Relaxed surfaces of YTmBi2 (R-3m)

Miller indices refer to the conventional cell with roughly a = 4.5 Å, c = 21.8 Å. A slab's termination, or an adsorbate's site, needn't be the most stable one. Unless it was free, the lattice is the bulk crystal's, which may come from another functional.

A (10-14) slab with CO2H added as an adsorbate (Bi12CHO2Tm6Y6), relaxed in r2SCAN with the first 16 atoms held:
28
Lattice="-8.8756 0 0 -4.4378 -8.8755 0 0 0 21.6136" pbc="T T F"
Bi -8.876 -4.406 6.289
Bi -4.438 -4.406 6.289
Bi -8.876 -0.03 6.322
Bi -4.438 -0.03 6.322
Y -11.094 -6.656 6.517
Y -6.657 -6.656 6.517
Tm -6.657 -2.218 6.566
Tm -2.219 -2.218 6.566
Bi -11.094 -6.683 9.555
Bi -6.657 -6.683 9.555
Y -8.876 -4.438 9.557
Y -4.438 -4.438 9.557
Bi -6.657 -2.192 9.559
Bi -2.219 -2.192 9.559
Tm -4.438 0 9.557
Tm 0 0 9.557
Tm -11.095 -6.594 12.534
Bi -13.152 -8.846 12.623
Bi -9.037 -8.845 12.622
Y -6.657 -2.277 12.584
Tm -6.656 -6.822 12.804
Bi -8.871 -4.476 12.851
Bi -4.443 -4.476 12.851
Y -2.219 -2.111 12.857
C -6.66 -8.42 14.749
O -2.221 -0.817 14.722
O -6.668 -7.901 15.98
H -6.672 -8.636 16.624

A (10-14) slab with CO2H added as an adsorbate (Bi12CHO2Tm6Y6), relaxed in r2SCAN with the first 16 atoms held:
28
Lattice="-8.8756 0 0 -4.4378 -8.8755 0 0 0 21.6136" pbc="T T F"
Bi -8.876 -4.406 6.289
Bi -4.438 -4.406 6.289
Bi -8.876 -0.03 6.322
Bi -4.438 -0.03 6.322
Y -11.094 -6.656 6.517
Y -6.657 -6.656 6.517
Tm -6.657 -2.218 6.566
Tm -2.219 -2.218 6.566
Bi -11.094 -6.683 9.555
Bi -6.657 -6.683 9.555
Y -8.876 -4.438 9.557
Y -4.438 -4.438 9.557
Bi -6.657 -2.192 9.559
Bi -2.219 -2.192 9.559
Tm -4.438 0 9.557
Tm 0 0 9.557
Tm -11.092 -6.662 12.536
Tm -6.655 -6.666 12.536
Bi -8.874 -8.718 12.626
Bi -4.436 -4.615 12.665
Bi -4.448 -8.873 12.807
Bi -8.885 -4.457 12.845
Y -2.37 -2.226 12.844
Y -6.577 -2.225 12.855
O -5.326 -2.214 14.745
C -4.056 -2.211 14.792
O -3.557 -2.194 16.031
H -4.3 -2.186 16.665

A (10-14) slab with CO2H added as an adsorbate (Bi12CHO2Tm6Y6), relaxed in r2SCAN with the first 16 atoms held:
28
Lattice="-8.8756 0 0 -4.4378 -8.8755 0 0 0 21.6136" pbc="T T F"
Bi -8.876 -4.406 6.289
Bi -4.438 -4.406 6.289
Bi -8.876 -0.03 6.322
Bi -4.438 -0.03 6.322
Y -11.094 -6.656 6.517
Y -6.657 -6.656 6.517
Tm -6.657 -2.218 6.566
Tm -2.219 -2.218 6.566
Bi -11.094 -6.683 9.555
Bi -6.657 -6.683 9.555
Y -8.876 -4.438 9.557
Y -4.438 -4.438 9.557
Bi -6.657 -2.192 9.559
Bi -2.219 -2.192 9.559
Tm -4.438 0 9.557
Tm 0 0 9.557
Y -6.657 -2.21 12.583
Y -2.218 -2.21 12.582
Bi -8.876 -0.083 12.618
Bi -4.438 -4.335 12.658
Bi -8.875 -8.825 12.809
Tm -11.2 -6.65 12.84
Tm -6.55 -6.65 12.841
Bi -8.875 -4.471 12.848
O -12.189 -6.661 14.797
O -5.558 -6.661 14.798
C -4.436 -6.665 15.367
H -4.435 -6.673 16.464

A (10-14) slab with CO2H added as an adsorbate (Bi12CHO2Tm6Y6), relaxed in r2SCAN with the first 16 atoms held:
28
Lattice="-8.8756 0 0 -4.4378 -8.8755 0 0 0 21.6136" pbc="T T F"
Bi -8.876 -4.406 6.289
Bi -4.438 -4.406 6.289
Bi -8.876 -0.03 6.322
Bi -4.438 -0.03 6.322
Y -11.094 -6.656 6.517
Y -6.657 -6.656 6.517
Tm -6.657 -2.218 6.566
Tm -2.219 -2.218 6.566
Bi -11.094 -6.683 9.555
Bi -6.657 -6.683 9.555
Y -8.876 -4.438 9.557
Y -4.438 -4.438 9.557
Bi -6.657 -2.192 9.559
Bi -2.219 -2.192 9.559
Tm -4.438 0 9.557
Tm 0 0 9.557
Tm -11.094 -6.61 12.536
Bi -13.187 -8.846 12.634
Bi -9.002 -8.846 12.634
Y -6.657 -2.261 12.585
Tm -6.657 -6.755 12.837
Bi -8.88 -4.463 12.842
Bi -4.434 -4.463 12.842
Y -2.219 -2.107 12.865
O -6.657 -7.689 14.804
O -2.219 -1.058 14.863
C -6.657 -8.8 15.401
H -6.657 -8.768 16.499

A (10-14) slab with CO2H added as an adsorbate (Bi12CHO2Tm6Y6), relaxed in r2SCAN with the first 16 atoms held:
28
Lattice="-8.8756 0 0 -4.4378 -8.8755 0 0 0 21.6136" pbc="T T F"
Bi -8.876 -4.406 6.289
Bi -4.438 -4.406 6.289
Bi -8.876 -0.03 6.322
Bi -4.438 -0.03 6.322
Y -11.094 -6.656 6.517
Y -6.657 -6.656 6.517
Tm -6.657 -2.218 6.566
Tm -2.219 -2.218 6.566
Bi -11.094 -6.683 9.555
Bi -6.657 -6.683 9.555
Y -8.876 -4.438 9.557
Y -4.438 -4.438 9.557
Bi -6.657 -2.192 9.559
Bi -2.219 -2.192 9.559
Tm -4.438 0 9.557
Tm 0 0 9.557
Tm -11.095 -6.664 12.538
Tm -6.656 -6.664 12.538
Bi -4.438 -8.748 12.639
Bi -8.875 -4.586 12.677
Bi -8.876 -8.859 12.801
Bi -4.438 -4.472 12.839
Y -6.743 -2.226 12.865
Y -2.133 -2.226 12.865
O -7.755 -2.211 14.866
O -1.123 -2.208 14.868
C -8.877 -2.206 15.436
H -8.876 -2.198 16.535
